Relaxed surfaces of ZrGe (Pnma)

Miller indices refer to the conventional cell with roughly a = 7.1 Å, b = 3.9 Å, c = 5.4 Å. A slab's termination, or an adsorbate's site, needn't be the most stable one. Unless it was free, the lattice is the bulk crystal's, which may come from another functional.

A (210) slab (12 Ge and 12 Zr atoms), relaxed in RPBE:
24
Lattice="5.4597 0 0 0 10.6843 0 0 0 21.1318" pbc="T T F"
Ge 4.627 1.912 7.388
Ge 3.563 7.254 7.388
Zr 4.743 4.624 7.805
Zr 3.447 9.966 7.805
Ge 1.93 5.289 7.973
Ge 0.8 10.631 7.973
Zr 2.006 2.484 8.251
Zr 0.723 7.827 8.251
Ge 3.513 4.307 10.167
Ge 4.677 9.649 10.167
Zr 4.755 1.744 10.301
Zr 3.434 7.086 10.301
Zr 0.704 4.892 10.83
Zr 2.026 10.234 10.83
Ge 1.947 2.329 10.965
Ge 0.783 7.671 10.965
Zr 3.453 4.151 12.88
Zr 4.736 9.494 12.88
Ge 3.53 1.347 13.159
Ge 4.66 6.689 13.159
Zr 0.717 2.012 13.326
Zr 2.013 7.354 13.326
Ge 0.833 4.724 13.744
Ge 1.897 10.066 13.744

A (210) slab with H added as an adsorbate (12 Ge, 1 H and 12 Zr atoms), relaxed in RPBE with the first 12 atoms held:
25
Lattice="5.4597 0 0 0 10.6843 0 0 0 21.1318" pbc="T T F"
Ge 4.627 1.912 6.138
Ge 3.563 7.254 6.138
Zr 4.743 4.624 6.555
Zr 3.447 9.966 6.555
Ge 1.93 5.289 6.723
Ge 0.8 10.631 6.723
Zr 2.006 2.484 7.001
Zr 0.723 7.827 7.001
Ge 3.513 4.307 8.917
Ge 4.677 9.649 8.917
Zr 4.755 1.744 9.051
Zr 3.434 7.086 9.051
Zr 0.704 4.894 9.571
Zr 2.011 10.23 9.561
Ge 1.93 2.335 9.724
Ge 0.789 7.664 9.707
Zr 4.729 9.48 11.628
Zr 3.568 4.078 11.67
Ge 3.476 1.276 11.766
Ge 4.695 6.684 11.928
Zr 0.664 2.08 12.113
Zr 2.052 7.41 12.058
Ge 1.049 4.834 12.417
Ge 1.862 10.097 12.51
H 4.718 3.155 13.057

A (210) slab with H added as an adsorbate (12 Ge, 1 H and 12 Zr atoms), relaxed in RPBE with the first 12 atoms held:
25
Lattice="5.4597 0 0 0 10.6843 0 0 0 21.1318" pbc="T T F"
Ge 4.627 1.912 6.138
Ge 3.563 7.254 6.138
Zr 4.743 4.624 6.555
Zr 3.447 9.966 6.555
Ge 1.93 5.289 6.723
Ge 0.8 10.631 6.723
Zr 2.006 2.484 7.001
Zr 0.723 7.827 7.001
Ge 3.513 4.307 8.917
Ge 4.677 9.649 8.917
Zr 4.755 1.744 9.051
Zr 3.434 7.086 9.051
Zr 0.717 4.912 9.615
Zr 2.027 10.244 9.584
Ge 1.954 2.333 9.723
Ge 0.799 7.679 9.714
Zr 3.536 4.089 11.621
Zr 4.75 9.458 11.63
Ge 4.603 6.669 11.754
Ge 3.559 1.29 11.912
Zr 0.757 1.916 12.097
Zr 1.975 7.269 12.117
Ge 0.886 4.587 12.514
Ge 1.911 9.994 12.505
H 1.223 5.893 13.546

A (210) slab with N added as an adsorbate (12 Ge, 1 N and 12 Zr atoms), relaxed in RPBE with the first 12 atoms held:
25
Lattice="5.4597 0 0 0 10.6843 0 0 0 21.1318" pbc="T T F"
Ge 4.627 1.912 6.138
Ge 3.563 7.254 6.138
Zr 4.743 4.624 6.555
Zr 3.447 9.966 6.555
Ge 1.93 5.289 6.723
Ge 0.8 10.631 6.723
Zr 2.006 2.484 7.001
Zr 0.723 7.827 7.001
Ge 3.513 4.307 8.917
Ge 4.677 9.649 8.917
Zr 4.755 1.744 9.051
Zr 3.434 7.086 9.051
Zr 0.717 4.904 9.565
Zr 2.009 10.234 9.57
Ge 1.928 2.328 9.715
Ge 0.783 7.669 9.717
Zr 4.727 9.501 11.618
Ge 3.452 1.267 11.721
Zr 3.611 4.102 11.749
Ge 4.667 6.744 11.812
Zr 2.034 7.411 12.093
Zr 0.678 2.078 12.162
Ge 1.845 10.07 12.536
Ge 1.035 4.867 12.607
N 5.107 3.598 13.116
